Relaxed structures: Fm-3m RbCl(100) on P42/mnm SnO2(110)

2 cells of RbCl(100) on 2 of SnO2(110), with [010] along [001]; the film is strained by +2.5% and −2.2% in the plane and +0.3% along its normal. The learned potential PET-MAD placed the film on the substrate, for up to three pairs of terminations. DFT then relaxed up to 6 Å on each side of the interface, with the rest of the substrate held and the rest of the film rigid, and the same atoms of each slab alone.

The interface (12 Cl, 48 O, 12 Rb and 24 Sn atoms), relaxed in r2SCAN+rVV10:
96
Lattice="6.4097 0 0 0 6.7203 0 0 0 51.2" pbc="T T F"
O 3.204 0 6.617
O 6.409 0 6.617
O 1.602 2.111 7.79
O 4.807 2.111 7.79
O 1.602 4.6 7.788
O 4.806 4.6 7.788
Sn 1.602 6.716 7.783
Sn 4.807 6.716 7.783
Sn 3.204 3.356 8.053
Sn 6.409 3.356 8.053
O 0.001 6.716 9.23
O 3.206 6.716 9.23
O -0.001 3.359 10.046
O 3.204 3.359 10.046
O 1.603 1.313 11.323
O 4.807 1.313 11.323
O 1.602 5.403 11.325
O 4.807 5.403 11.325
Sn 0 6.718 11.277
Sn 3.205 6.718 11.277
Sn 1.602 3.358 11.366
Sn 4.807 3.358 11.366
O 0 3.36 12.623
O 3.205 3.36 12.623
O 0 0 13.37
O 3.205 0 13.37
Sn 1.602 0 14.677
Sn 4.807 0 14.677
O 1.602 2.054 14.677
O 4.807 2.054 14.677
Sn 0 3.36 14.677
Sn 3.205 3.36 14.677
O 1.602 4.666 14.677
O 4.807 4.666 14.677
O 0 0 15.983
O 3.205 0 15.983
O 0 3.36 16.731
O 3.205 3.36 16.731
Sn 0 0 18.037
Sn 3.205 0 18.037
O 1.602 1.306 18.037
O 4.807 1.306 18.037
Sn 1.602 3.36 18.037
Sn 4.807 3.36 18.037
O 1.602 5.414 18.037
O 4.807 5.414 18.037
O 0 3.36 19.343
O 3.205 3.36 19.343
O 0 0 20.091
O 3.205 0 20.091
Sn 4.807 0.005 21.366
O 1.601 2.043 21.395
O 4.807 2.049 21.384
Sn 0 3.361 21.417
Sn 3.204 3.361 21.417
O 1.602 4.673 21.38
O 4.806 4.678 21.393
Sn 1.602 6.716 21.365
O 0.001 6.719 22.691
O 3.203 6.719 22.691
O 0 3.366 23.456
O 3.202 3.365 23.456
Sn 3.205 0.005 24.699
Sn 6.408 0.003 24.699
O 4.807 1.262 24.735
O 1.602 5.467 24.759
Sn 4.805 3.334 24.86
Sn 1.6 3.393 24.864
O 1.601 1.255 24.991
O 4.806 5.473 24.992
O 3.203 3.361 26.058
O 6.406 3.358 26.058
Cl 4.785 1.115 28.007
Cl 1.581 5.554 28.071
Rb 1.583 2.032 28.182
Rb 4.788 4.655 28.187
Rb 4.768 1.512 31.339
Cl 1.562 1.794 31.406
Cl 4.768 4.871 31.41
Rb 1.563 5.15 31.355
Rb 1.554 1.648 34.647
Cl 4.759 1.648 34.647
Cl 1.554 5.008 34.647
Rb 4.759 5.008 34.647
Cl 1.554 1.648 37.932
Rb 4.759 1.648 37.932
Rb 1.554 5.008 37.932
Cl 4.759 5.008 37.932
Rb 1.562 1.657 41.218
Cl 4.765 1.653 41.229
Cl 1.561 5.014 41.229
Rb 4.767 5.017 41.218
Cl 1.554 1.653 44.481
Rb 4.759 1.653 44.476
Rb 1.554 5.013 44.476
Cl 4.759 5.013 44.481

The strained slab of Fm-3m RbCl(100) alone (12 Cl and 12 Rb atoms), relaxed in r2SCAN+rVV10:
24
Lattice="6.4097 0 0 0 6.7203 0 0 0 30.24" pbc="T T F"
Rb 1.534 1.669 6.937
Cl 4.74 1.667 6.933
Cl 1.534 5.028 6.929
Rb 4.738 5.038 6.94
Cl 1.535 1.659 10.182
Rb 4.741 1.659 10.191
Rb 1.532 5.009 10.189
Cl 4.738 5.017 10.181
Rb 1.527 1.647 13.478
Cl 4.731 1.647 13.478
Cl 1.527 5.007 13.478
Rb 4.731 5.007 13.478
Cl 1.527 1.647 16.763
Rb 4.731 1.647 16.763
Rb 1.527 5.007 16.763
Cl 4.731 5.007 16.763
Rb 1.535 1.656 20.049
Rb 4.74 5.016 20.049
Cl 4.738 1.652 20.06
Cl 1.533 5.012 20.06
Cl 1.527 1.652 23.311
Rb 4.732 1.652 23.307
Rb 1.527 5.012 23.307
Cl 4.732 5.012 23.311
